Relaxed point defects in LuHV31C31 (C2/m)

Each is one defect in a periodic cell, named by the atoms that it adds and removes. Nearby atoms may have rearranged, and its site needn't be the most stable one. Unless it was free, the lattice is the bulk crystal's, which may come from another functional.

One H vacancy (C62HLu2V62), relaxed in r2SCAN:
127
Lattice="4.814 5.8889 6.8146 -4.814 5.8889 -6.8146 -14.43 -23.5555 -0.0083" pbc="T T T"
V -7.301 0 -5.251
V -14.503 -11.778 -5.13
C -10.857 -5.889 -5.116
C -3.557 5.889 -4.999
C -15.629 -16.214 -4.251
C -15.639 -13.254 -4.275
V -11.954 -7.433 -4.315
C -8.425 -4.413 -4.272
V -4.725 1.557 -4.317
V -12.035 -10.295 -4.21
C -8.411 -1.451 -4.246
V -4.82 4.409 -4.204
V -16.767 -17.667 -3.42
C -13.23 -11.778 -3.413
V -9.623 -8.833 -3.412
V -9.692 -5.889 -3.407
C -6.015 -2.905 -3.409
C -6.015 2.905 -3.409
V -2.406 2.945 -3.406
V -2.406 8.833 -3.406
V -14.424 -13.26 -2.617
C -10.82 -10.301 -2.552
C -10.83 -7.342 -2.576
V -7.21 -4.409 -2.614
C -3.618 1.451 -2.573
V -14.505 -16.123 -2.512
V -7.304 -1.557 -2.502
C -3.604 4.413 -2.547
V -12.058 -14.784 -1.774
V -12.058 -8.772 -1.774
C -8.472 -5.889 -1.82
V -4.852 -2.87 -1.771
V -4.852 2.87 -1.771
C -15.602 -17.667 -1.71
V -11.956 -11.778 -1.697
C -8.423 -8.847 -1.71
C -8.423 -2.931 -1.71
C -1.209 2.957 -1.704
C -1.209 8.82 -1.704
V -4.728 0 -1.568
C -13.227 -19.116 -0.88
C -13.227 -16.217 -0.88
C -13.158 -13.343 -0.897
V -9.615 -13.234 -0.871
V -9.615 -10.322 -0.871
C -13.158 -10.213 -0.897
C -5.942 -7.453 -0.893
V -9.639 -7.438 -0.874
V -9.639 -4.34 -0.874
C -5.942 -4.324 -0.893
V -2.424 -1.548 -0.865
C -6.011 -1.448 -0.88
C -6.011 1.448 -0.88
V -2.424 1.548 -0.865
V -2.398 4.431 -0.872
V -2.398 7.346 -0.872
V -14.428 -20.551 -0.01
C -10.824 -17.667 -0.003
V -14.428 -14.782 -0.01
C -10.822 -14.722 -0.006
C -10.821 -11.778 -0.009
V -7.217 -8.893 -0.002
C -10.822 -8.833 -0.006
Lu -7.216 -5.889 -0.004
V -7.217 -2.885 -0.002
C -3.607 -2.944 -0.002
V -7.205 0 -0.021
C -3.609 0 0.001
Lu 0.001 0 0
C -3.607 2.944 -0.002
C -3.606 5.889 -0.006
V -0.01 5.889 0.017
V -12.03 -19.123 0.859
V -12.03 -16.211 0.859
V -12.006 -13.327 0.862
C -8.418 -13.227 0.867
C -8.418 -10.328 0.867
V -12.006 -10.228 0.862
C -8.487 -7.454 0.884
V -4.791 -7.437 0.861
C -8.487 -4.324 0.884
V -4.791 -4.341 0.861
C -1.273 -1.564 0.889
V -4.817 -1.457 0.868
V -4.817 1.457 0.868
C -1.273 1.564 0.889
C -1.204 4.441 0.876
C -1.204 7.337 0.876
V -9.689 -11.778 1.571
C -13.222 -20.598 1.698
C -13.222 -14.736 1.698
C -6.006 -8.846 1.7
C -6.006 -2.932 1.7
V -2.474 0 1.688
C 1.17 5.889 1.706
V -9.587 -14.661 1.761
V -9.587 -8.895 1.761
C -5.959 -5.889 1.813
V -2.363 -3.018 1.767
V -2.363 3.018 1.767
C -10.825 -16.19 2.539
V -7.14 -10.234 2.5
C -3.611 -1.476 2.543
V 0.089 4.332 2.498
C -10.815 -13.231 2.563
V -7.221 -7.371 2.605
C -3.597 -4.437 2.569
V -0.005 1.48 2.61
C -8.415 -14.687 3.401
H -8.415 -11.778 3.401
C -8.415 -8.868 3.401
V -4.809 -8.833 3.402
V -4.731 -5.889 3.4
C -1.2 0 3.405
V 2.33 5.889 3.41
V -9.61 -16.184 4.197
C -6.016 -10.325 4.239
V -2.395 -1.48 4.2
C 1.196 4.437 4.242
V -9.691 -13.322 4.302
C -6.006 -7.365 4.263
V -2.49 -4.332 4.313
C 1.21 1.476 4.267
C -10.872 -17.667 4.989
C -3.571 -5.889 5.104
V 0.073 0 5.122
V -7.142 -11.778 5.231
